Relaxed crystal structures

YBi(AsO4)2 (I-4m2), relaxed in HSE06:
{"group": "I-4m2", "cell": {"a": 7.182, "c": 6.357}, "sites": [["Y", "2a", 0, 0, 0], ["Bi", "2c", 0, 0.5, 0.25], ["As", "2b", 0, 0, 0.5], ["As", "2d", 0, 0.5, 0.75], ["O", "8i", 0.1757, 0, 0.6758], ["O", "8i", 0.318, 0, 0.0824]]}

Na3YIn2O6 (C2/m), relaxed in HSE06:
{"group": "C2/m", "cell": {"a": 5.682, "b": 9.847, "c": 5.828, "beta": 108.85}, "sites": [["Y", "2a", 0, 0, 0], ["In", "4g", 0, 0.3335, 0], ["Na", "2d", 0, 0.5, 0.5], ["Na", "4h", 0, 0.172, 0.5], ["O", "4i", 0.7291, 0, 0.2142], ["O", "8j", 0.2416, 0.1708, 0.2126]]}

YInO3 (R-3), relaxed in HSE06:
{"group": "R-3", "cell": {"a": 5.63, "c": 14.827}, "sites": [["Y", "6c", 0, 0, 0.3603], ["In", "6c", 0, 0, 0.1457], ["O", "18f", 0.3013, 0.0116, 0.2486]]}

YZnGaO4 (R3m), relaxed in r2SCAN:
{"group": "R3m", "cell": {"a": 3.45, "c": 25.047}, "sites": [["Y", "3a", 0, 0, 0], ["Ga", "3a", 0, 0, 0.2148], ["Zn", "3a", 0, 0, 0.787], ["O", "3a", 0, 0, 0.2902], ["O", "3a", 0, 0, 0.7087], ["O", "3a", 0, 0, 0.1381], ["O", "3a", 0, 0, 0.8808]]}

YInGe2O7 (C2), relaxed in HSE06:
{"group": "C2", "cell": {"a": 6.845, "b": 8.964, "c": 4.916, "beta": 101.59}, "sites": [["Y", "2a", 0, 0.305, 0], ["In", "2a", 0, 0.692, 0], ["Ge", "4c", 0.2275, 0.008, 0.4102], ["O", "2b", 0, 0.0566, 0.5], ["O", "4c", 0.3971, -0.0004, 0.7255], ["O", "4c", 0.2545, 0.1644, 0.2062], ["O", "4c", 0.2218, 0.8445, 0.2158]]}

TlYGe2O7 (C2), relaxed in HSE06:
{"group": "C2", "cell": {"a": 6.941, "b": 9.098, "c": 4.956, "beta": 101.76}, "sites": [["Y", "2a", 0, 0.305, 0], ["Tl", "2a", 0, 0.693, 0], ["Ge", "4c", 0.2275, 0.0033, 0.41], ["O", "2b", 0, 0.0349, 0.5], ["O", "4c", 0.3971, -0.0049, 0.7214], ["O", "4c", 0.2449, 0.1597, 0.209], ["O", "4c", 0.2333, 0.8429, 0.216]]}

YCd2SbO6 (R3), relaxed in r2SCAN:
{"group": "R3", "cell": {"a": 5.598, "c": 14.553}, "sites": [["Sb", "3a", 0, 0, 0.157], ["Cd", "3a", 0, 0, 0.3794], ["Y", "3a", 0, 0, 0.6515], ["Cd", "3a", 0, 0, 0.8745], ["O", "9b", 0.2648, -0.0296, 0.2428], ["O", "9b", -0.344, -0.0584, 0.7518]]}

YCd2SbO6 (R3), relaxed in HSE06:
{"group": "R3", "cell": {"a": 5.61, "c": 14.682}, "sites": [["Sb", "3a", 0, 0, 0.158], ["Cd", "3a", 0, 0, 0.3741], ["Cd", "3a", 0, 0, 0.6419], ["Y", "3a", 0, 0, 0.8621], ["O", "9b", 0.2732, -0.0098, 0.2442], ["O", "9b", -0.3401, -0.053, 0.7572]]}

YZn2SbO6 (R3), relaxed in HSE06:
{"group": "R3", "cell": {"a": 5.336, "c": 14.491}, "sites": [["Sb", "3a", 0, 0, 0.157], ["Zn", "3a", 0, 0, 0.3781], ["Y", "3a", 0, 0, 0.6484], ["Zn", "3a", 0, 0, 0.8662], ["O", "9b", 0.2947, 0.0097, 0.2432], ["O", "9b", -0.3387, -0.0253, 0.7529]]}

YInSb2O8 (P2), relaxed in r2SCAN:
{"group": "P2", "cell": {"a": 4.981, "b": 5.72, "c": 5.274, "beta": 94.22}, "sites": [["Y", "1c", 0.5, 0.685, 0], ["In", "1d", 0.5, 0.3169, 0.5], ["Sb", "1a", 0, 0.1605, 0], ["Sb", "1b", 0, 0.8308, 0.5], ["O", "2e", 0.2031, 0.9, 0.1962], ["O", "2e", 0.7743, 0.0876, 0.303], ["O", "2e", 0.2589, 0.3762, 0.1533], ["O", "2e", 0.7435, 0.6068, 0.3571]]}

YIn(AsO4)2 (I-4m2), relaxed in HSE06:
{"group": "I-4m2", "cell": {"a": 6.982, "c": 6.213}, "sites": [["Y", "2a", 0, 0, 0], ["In", "2c", 0, 0.5, 0.25], ["As", "2b", 0, 0, 0.5], ["As", "2d", 0, 0.5, 0.75], ["O", "8i", 0.1833, 0, 0.6767], ["O", "8i", 0.3204, 0, 0.07]]}
